Relaxed structures: I4mm Pb2ZrTiO6(110) [perovskite (100)] on Fd-3m Ge(110)

2 cells of Pb2ZrTiO6(110) on 3 of Ge(110), with [1-11] along [001]; the film is strained by +4.4% and −2.3% in the plane and −0.4% along its normal. The learned potential PET-MAD placed the film on the substrate, for up to three pairs of terminations. DFT then relaxed up to 6 Å on each side of the interface, with the rest of the substrate held and the rest of the film rigid, and the same atoms of each slab alone.

The interface (66 Ge, 6 H, 60 O, 20 Pb, 10 Ti and 10 Zr atoms), relaxed in r2SCAN+rVV10:
172
Lattice="0 5.658 0 -12.0024 0 0 0 0 56" pbc="T T F"
H -11.991 1.942 7.132
H -7.991 1.942 7.132
H -3.99 1.942 7.132
H -10.001 5.136 7.128
H -6 5.136 7.128
H -1.999 5.136 7.128
Ge -11.999 2.852 8.374
Ge -7.998 2.852 8.374
Ge -3.997 2.852 8.374
Ge -9.998 4.229 8.374
Ge -5.997 4.229 8.374
Ge -1.997 4.229 8.374
Ge -9.998 0.001 10.345
Ge -5.998 0.001 10.345
Ge -1.997 0.001 10.345
Ge -11.998 1.418 10.345
Ge -7.998 1.418 10.345
Ge -3.997 1.418 10.345
Ge -12.001 2.829 12.348
Ge -8 2.829 12.348
Ge -3.999 2.829 12.348
Ge -9.999 4.246 12.347
Ge -5.999 4.246 12.347
Ge -1.998 4.246 12.347
Ge -10.002 0 14.348
Ge -6.001 0 14.348
Ge -2 0 14.348
Ge -8.002 1.415 14.348
Ge -4.001 1.415 14.348
Ge 0 1.415 14.348
Ge -8.002 2.829 16.349
Ge -4.001 2.829 16.349
Ge 0 2.829 16.349
Ge -10.002 4.244 16.349
Ge -6.001 4.244 16.349
Ge -2 4.244 16.349
Ge -10.002 0 18.349
Ge -6.001 0 18.349
Ge -2 0 18.349
Ge -8.002 1.415 18.349
Ge -4.001 1.415 18.349
Ge 0 1.415 18.349
Ge -8.002 2.829 20.349
Ge -4.001 2.829 20.349
Ge 0 2.829 20.349
Ge -10.002 4.244 20.349
Ge -6.001 4.244 20.349
Ge -2 4.244 20.349
Ge -10.002 0 22.35
Ge -6.001 0 22.35
Ge -2 0 22.35
Ge -8.002 1.415 22.35
Ge -4.001 1.415 22.35
Ge 0 1.415 22.35
Ge -11.987 2.857 24.319
Ge -9.976 4.236 24.341
Ge -2.019 4.218 24.304
Ge -7.982 2.82 24.399
Ge -4.006 2.804 24.373
Ge -5.98 4.255 24.377
Ge -0.019 1.387 26.247
Ge -1.97 5.634 26.258
Ge -10.027 5.652 26.331
Ge -5.958 0.02 26.391
Ge -7.995 1.353 26.415
Ge -3.935 1.451 26.43
Ge -0.055 2.793 28.21
Ge -8.081 2.955 28.302
Ge -5.903 4.17 28.331
Ge -10.12 4.282 28.331
Ge -3.808 2.919 28.417
Ge -1.878 4.462 28.356
O -0.06 1.699 29.706
O -5.978 5.177 29.861
O -8.411 2.291 30.17
Zr -0.994 0.244 30.644
Zr -6.984 0.875 30.815
Ti -9.707 3.766 30.844
O -5.493 2.182 31.027
Ti -3.684 2.948 31.023
O -11.451 4.613 31.11
O -8.6 5.073 31.125
O -2.511 1.649 31.185
O -2.588 4.479 31.215
O -10.005 3.039 32.681
Pb -0.601 3.42 32.802
Pb -3.544 0.206 32.897
O -1.022 0.295 32.914
O -7.073 0.706 32.873
O -4.26 3.413 32.897
Pb -6.575 3.289 33.007
Pb -9.698 0.564 33.062
Ti -6.828 0.466 34.849
Ti -0.804 0.454 34.792
O -2.429 1.77 34.809
Zr -9.847 3.286 34.83
O -11.565 4.639 34.79
O -8.506 4.802 34.8
O -11.52 1.804 34.882
O -8.523 1.798 34.883
O -5.639 1.951 34.904
Zr -3.781 3.193 34.879
O -2.497 4.743 34.884
O -5.619 4.763 34.88
Pb -9.526 0.353 36.825
Pb -3.525 0.353 36.825
O -7.106 0.506 36.786
O -1.104 0.506 36.786
Pb -6.526 3.18 36.867
Pb -0.525 3.18 36.867
O -10.106 3.332 36.915
O -4.105 3.332 36.915
Zr -6.813 0.414 38.853
Zr -0.812 0.414 38.853
O -8.579 1.906 38.854
O -2.578 1.906 38.854
O -11.52 1.98 38.855
O -5.519 1.98 38.855
Ti -9.795 3.25 38.852
Ti -3.794 3.25 38.852
O -11.491 4.643 38.854
O -5.49 4.643 38.854
O -8.598 4.736 38.854
O -2.597 4.736 38.854
Pb -6.525 3.183 40.83
Pb -0.524 3.183 40.83
O -10.106 3.335 40.791
O -4.105 3.335 40.791
Pb -9.527 0.35 40.872
Pb -3.526 0.35 40.872
O -7.105 0.503 40.919
O -1.104 0.503 40.919
Ti -6.794 0.421 42.857
Ti -0.793 0.421 42.857
O -8.491 1.813 42.858
O -2.489 1.813 42.858
O -11.599 1.907 42.859
O -5.598 1.907 42.859
Zr -9.813 3.243 42.857
Zr -3.812 3.243 42.857
O -11.58 4.735 42.858
O -5.579 4.735 42.858
O -8.519 4.809 42.86
O -2.518 4.809 42.86
Pb -9.542 0.391 44.792
O -7.104 0.432 44.793
Pb -3.541 0.391 44.792
O -1.102 0.432 44.793
Pb -6.539 3.338 44.822
Pb -0.538 3.338 44.822
O -10.136 3.339 44.92
O -4.135 3.339 44.92
O -11.746 4.455 46.816
O -5.745 4.455 46.816
O -8.804 4.923 46.771
O -2.803 4.923 46.771
Zr -6.817 0.522 46.886
Zr -0.816 0.522 46.886
O -8.395 2.058 46.945
O -2.394 2.058 46.945
Ti -9.79 3.257 46.902
Ti -3.789 3.257 46.902
O -11.299 1.821 46.988
O -5.297 1.821 46.988
O -10.063 3.613 48.736
O -4.062 3.613 48.736
Pb -9.446 0.232 48.793
Pb -3.445 0.232 48.793
Pb -6.365 3.458 48.785
Pb -0.364 3.458 48.785
O -7.18 0.075 48.851
O -1.179 0.075 48.851

The strained slab of I4mm Pb2ZrTiO6(110) [perovskite (100)] alone (60 O, 20 Pb, 10 Ti and 10 Zr atoms), relaxed in r2SCAN+rVV10:
100
Lattice="0 5.658 0 -12.0024 0 0 0 0 32" pbc="T T F"
O -11.339 1.899 6.954
O -2.542 1.866 7.018
O -11.352 4.653 6.957
O -2.533 4.699 7.014
Zr -6.922 0.386 7.126
Zr -0.766 0.474 7.15
O -5.425 1.835 7.123
O -8.486 4.583 7.149
O -5.402 4.601 7.054
O -8.46 1.857 7.239
Ti -10.059 3.318 7.245
Ti -3.741 3.314 7.189
Pb -3.861 0.486 8.554
Pb -6.798 3.206 8.62
Pb -9.571 0.505 8.968
O -10.165 3.277 9.031
O -3.913 3.292 8.972
O -6.968 0.372 9.091
O -0.905 0.486 9.065
Pb -0.803 3.222 9.414
O -8.474 1.783 10.965
O -2.382 1.875 11.008
Ti -6.729 0.417 11.072
Ti -0.849 0.414 11.09
O -5.521 1.849 11.121
O -11.604 1.897 11.091
Zr -9.757 3.266 11.093
Zr -3.84 3.261 11.06
O -11.609 4.686 11.072
O -5.519 4.716 11.131
O -8.469 4.777 11.101
O -2.421 4.764 11.082
Pb -9.501 0.356 13.035
Pb -3.499 0.356 13.035
O -7.08 0.508 12.996
O -1.079 0.508 12.996
Pb -6.501 3.182 13.077
Pb -0.5 3.182 13.077
O -10.081 3.335 13.125
O -4.079 3.335 13.125
Zr -6.788 0.417 15.062
Zr -0.786 0.417 15.062
O -8.554 1.908 15.063
O -2.553 1.908 15.063
O -11.495 1.983 15.065
O -5.493 1.983 15.065
Ti -9.77 3.252 15.062
Ti -3.768 3.252 15.062
O -11.466 4.645 15.063
O -5.465 4.645 15.063
O -8.573 4.739 15.064
O -2.572 4.739 15.064
Pb -6.5 3.185 17.04
Pb -0.499 3.185 17.04
O -10.081 3.338 17
O -4.08 3.338 17
Pb -9.502 0.353 17.081
Pb -3.5 0.353 17.081
O -7.08 0.506 17.129
O -1.079 0.506 17.129
Ti -6.769 0.423 19.067
Ti -0.768 0.423 19.067
O -8.465 1.816 19.068
O -2.464 1.816 19.068
O -11.574 1.91 19.068
O -5.573 1.91 19.068
Zr -9.788 3.246 19.067
Zr -3.787 3.246 19.067
O -11.555 4.737 19.068
O -5.554 4.737 19.068
O -8.494 4.812 19.069
O -2.493 4.812 19.069
Pb -9.517 0.393 21.002
O -7.078 0.434 21.003
Pb -3.516 0.393 21.002
O -1.077 0.434 21.003
Pb -6.514 3.341 21.032
Pb -0.513 3.341 21.032
O -10.111 3.341 21.13
O -4.11 3.341 21.13
O -11.721 4.458 23.026
O -5.72 4.458 23.026
O -8.779 4.926 22.98
O -2.778 4.926 22.98
Zr -6.792 0.525 23.096
Zr -0.791 0.525 23.096
Ti -9.765 3.26 23.111
Ti -3.764 3.26 23.111
O -11.273 1.824 23.198
O -5.272 1.824 23.198
O -8.37 2.061 23.155
O -2.369 2.061 23.155
O -10.038 3.616 24.946
O -4.037 3.616 24.946
Pb -9.42 0.235 25.003
Pb -3.419 0.235 25.003
Pb -6.34 3.461 24.995
Pb -0.339 3.461 24.995
O -7.155 0.077 25.06
O -1.154 0.077 25.06

The interface (66 Ge, 6 H, 60 O, 20 Pb, 10 Ti and 10 Zr atoms), relaxed in r2SCAN+rVV10:
172
Lattice="0 5.658 0 -12.0024 0 0 0 0 56" pbc="T T F"
H -11.991 1.942 7.213
H -7.991 1.942 7.213
H -3.99 1.942 7.213
H -10.001 5.136 7.209
H -6 5.136 7.209
H -1.999 5.136 7.209
Ge -11.999 2.852 8.455
Ge -7.998 2.852 8.455
Ge -3.997 2.852 8.455
Ge -9.998 4.229 8.454
Ge -5.997 4.229 8.454
Ge -1.997 4.229 8.454
Ge -9.998 0.001 10.426
Ge -5.998 0.001 10.426
Ge -1.997 0.001 10.426
Ge -11.998 1.418 10.426
Ge -7.998 1.418 10.426
Ge -3.997 1.418 10.426
Ge -12.001 2.829 12.428
Ge -8 2.829 12.428
Ge -3.999 2.829 12.428
Ge -9.999 4.246 12.428
Ge -5.999 4.246 12.428
Ge -1.998 4.246 12.428
Ge -10.002 0 14.429
Ge -6.001 0 14.429
Ge -2 0 14.429
Ge -8.002 1.415 14.429
Ge -4.001 1.415 14.429
Ge 0 1.415 14.429
Ge -8.002 2.829 16.429
Ge -4.001 2.829 16.429
Ge 0 2.829 16.429
Ge -10.002 4.244 16.429
Ge -6.001 4.244 16.429
Ge -2 4.244 16.429
Ge -10.002 0 18.43
Ge -6.001 0 18.43
Ge -2 0 18.43
Ge -8.002 1.415 18.43
Ge -4.001 1.415 18.43
Ge 0 1.415 18.43
Ge -8.002 2.829 20.43
Ge -4.001 2.829 20.43
Ge 0 2.829 20.43
Ge -10.002 4.244 20.43
Ge -6.001 4.244 20.43
Ge -2 4.244 20.43
Ge -10.002 0 22.43
Ge -6.001 0 22.43
Ge -2 0 22.43
Ge -8.002 1.415 22.43
Ge -4.001 1.415 22.43
Ge 0 1.415 22.43
Ge -4.054 2.837 24.415
Ge -11.988 2.856 24.421
Ge -9.957 4.232 24.414
Ge -2.025 4.214 24.394
Ge -7.98 2.792 24.49
Ge -6.036 4.274 24.494
Ge -2.072 0.062 26.298
Ge -11.97 1.29 26.345
Ge -4.093 1.43 26.404
Ge -9.923 5.631 26.406
Ge -7.982 1.469 26.603
Ge -6.041 5.628 26.588
Ge -11.966 3.154 27.849
Ge -2.053 4.212 28.181
Ge -3.884 2.649 28.479
Ge -10.09 4.483 28.56
Ge -8.127 2.896 28.709
Ge -5.881 4.174 28.668
O -8.266 2.034 30.34
O -5.691 4.973 30.399
Pb -11.619 1.895 30.646
Pb -2.29 5.175 30.787
O -0.027 5.318 30.846
Pb -8.373 5.375 30.846
O -1.983 1.912 30.932
Pb -5.285 1.957 30.876
O -9.963 0.815 32.457
O -4.024 3.434 32.536
O -9.916 3.521 32.489
O -4.067 0.768 32.624
Zr -5.392 4.881 32.586
O -7.164 0.744 32.669
Ti -2.245 2.187 32.72
Ti -8.436 2.258 32.718
O -7.112 3.559 32.701
Zr -11.352 4.938 32.695
O -1.044 3.599 32.918
O -0.99 0.839 33.156
Pb -5.065 2.056 34.647
O -8.663 2.155 34.575
O -2.765 2.168 34.673
Pb -8.014 5.022 34.683
O -5.609 5.004 34.683
Pb -2.083 5.019 34.7
Pb -11.211 2.028 34.754
O -11.5 5.05 34.776
O -7.018 0.7 36.676
O -1.017 0.7 36.676
O -10.126 0.794 36.677
O -4.125 0.794 36.677
Zr -8.341 2.13 36.676
Zr -2.34 2.13 36.676
O -10.107 3.621 36.677
O -4.106 3.621 36.677
O -7.046 3.695 36.678
O -1.045 3.695 36.678
Ti -11.323 4.965 36.675
Ti -5.321 4.965 36.675
O -11.634 5.05 38.614
O -5.633 5.05 38.614
Pb -11.055 2.066 38.695
Pb -5.053 2.066 38.695
O -8.633 2.219 38.742
O -2.632 2.219 38.742
Pb -8.053 4.898 38.653
Pb -2.052 4.898 38.653
O -7.106 0.792 40.681
O -1.105 0.792 40.681
O -10.047 0.866 40.682
O -4.046 0.866 40.682
Ti -8.322 2.136 40.68
Ti -2.321 2.136 40.68
O -10.018 3.529 40.681
O -4.017 3.529 40.681
O -7.126 3.623 40.682
O -1.124 3.623 40.682
Zr -11.341 4.959 40.68
Zr -5.34 4.959 40.68
O -8.633 2.221 42.618
O -2.632 2.221 42.618
Pb -11.054 2.069 42.657
Pb -5.052 2.069 42.657
Pb -8.054 4.895 42.699
Pb -2.053 4.895 42.699
O -11.634 5.048 42.747
O -5.632 5.048 42.747
Zr -8.326 2.142 44.648
Zr -2.325 2.142 44.648
O -7.024 3.657 44.636
O -1.023 3.657 44.636
O -7.024 0.666 44.721
O -1.023 0.666 44.721
O -10.126 0.754 44.664
O -4.125 0.754 44.664
O -10.118 3.59 44.677
O -4.117 3.59 44.677
Ti -11.322 4.971 44.659
Ti -5.321 4.971 44.659
O -8.609 2.177 46.718
O -2.607 2.177 46.718
O -11.595 4.963 46.659
O -5.593 4.963 46.659
Pb -11.125 2.148 46.829
Pb -5.124 2.148 46.829
Pb -8.117 5.007 46.816
Pb -2.116 5.007 46.816
Ti -8.342 2.171 48.506
Ti -2.341 2.171 48.506
O -9.997 0.794 48.632
O -7.108 0.773 48.62
O -3.995 0.794 48.632
O -1.107 0.773 48.62
Zr -11.334 4.976 48.6
Zr -5.332 4.976 48.6
O -9.997 3.499 48.669
O -7.11 3.547 48.653
O -3.996 3.499 48.669
O -1.109 3.547 48.653

The strained slab of I4mm Pb2ZrTiO6(110) [perovskite (100)] alone (60 O, 20 Pb, 10 Ti and 10 Zr atoms), relaxed in r2SCAN+rVV10:
100
Lattice="0 5.658 0 -12.0024 0 0 0 0 32" pbc="T T F"
O -11.73 5.335 7.015
O -5.728 5.336 7.015
O -8.632 1.775 7.124
O -2.63 1.775 7.124
Pb -10.924 1.939 7.078
Pb -4.922 1.941 7.078
Pb -7.998 5.161 7.077
Pb -1.997 5.16 7.077
O -6.956 3.358 8.921
O -0.955 3.358 8.922
O -9.837 3.585 8.852
O -3.837 3.586 8.851
Ti -8.347 2.134 8.96
Ti -2.346 2.133 8.96
Zr -11.361 4.868 8.967
Zr -5.36 4.869 8.967
O -7.344 0.495 9.091
O -1.343 0.496 9.091
O -10.282 0.937 9.055
O -4.28 0.938 9.055
O -8.69 2.102 10.936
O -2.689 2.103 10.936
Pb -11.11 2.006 11.04
Pb -5.108 2.008 11.04
O -11.657 4.997 11.061
Pb -8.09 4.96 11.06
O -5.656 4.996 11.061
Pb -2.088 4.959 11.06
O -10.155 0.746 13.001
O -7.047 0.652 13.001
O -4.154 0.746 13.001
O -1.046 0.652 13.001
Zr -8.37 2.082 13
Zr -2.369 2.082 13
O -10.136 3.573 13.001
O -7.075 3.648 13.002
O -4.135 3.573 13.001
O -1.074 3.648 13.002
Ti -11.352 4.917 12.999
Ti -5.35 4.917 12.999
O -11.663 5.003 14.938
O -5.662 5.003 14.938
Pb -11.084 2.018 15.019
Pb -5.082 2.018 15.019
Pb -8.082 4.85 14.977
Pb -2.081 4.85 14.977
O -8.662 2.171 15.066
O -2.661 2.171 15.066
O -7.136 0.744 17.005
O -1.134 0.744 17.005
O -10.076 0.819 17.007
O -4.075 0.819 17.007
Ti -8.351 2.088 17.004
Ti -2.35 2.088 17.004
O -10.047 3.481 17.005
O -4.046 3.481 17.005
O -7.155 3.575 17.006
O -1.154 3.575 17.006
Zr -11.37 4.911 17.004
Zr -5.369 4.911 17.004
O -8.662 2.174 18.942
O -2.661 2.174 18.942
Pb -11.083 2.021 18.981
Pb -5.082 2.021 18.981
Pb -8.083 4.847 19.023
Pb -2.082 4.847 19.023
O -11.663 5 19.071
O -5.662 5 19.071
O -7.054 0.618 21.046
O -1.052 0.618 21.046
O -10.155 0.706 20.988
O -4.154 0.706 20.988
Zr -8.355 2.094 20.972
Zr -2.354 2.094 20.972
O -10.147 3.542 21.002
O -4.146 3.542 21.002
O -7.053 3.609 20.96
O -1.052 3.609 20.96
Ti -11.351 4.923 20.983
Ti -5.35 4.923 20.983
O -8.638 2.13 23.042
O -2.637 2.13 23.042
O -11.624 4.916 22.984
O -5.623 4.916 22.984
Pb -8.146 4.96 23.14
Pb -2.145 4.96 23.14
Pb -11.154 2.1 23.153
Pb -5.153 2.1 23.153
Ti -8.371 2.123 24.831
Ti -2.37 2.123 24.831
O -7.137 0.725 24.945
O -1.136 0.725 24.945
Zr -11.363 4.928 24.925
Zr -5.361 4.928 24.925
O -10.026 0.747 24.956
O -4.025 0.747 24.956
O -10.026 3.452 24.993
O -7.139 3.499 24.977
O -4.025 3.452 24.993
O -1.138 3.499 24.977
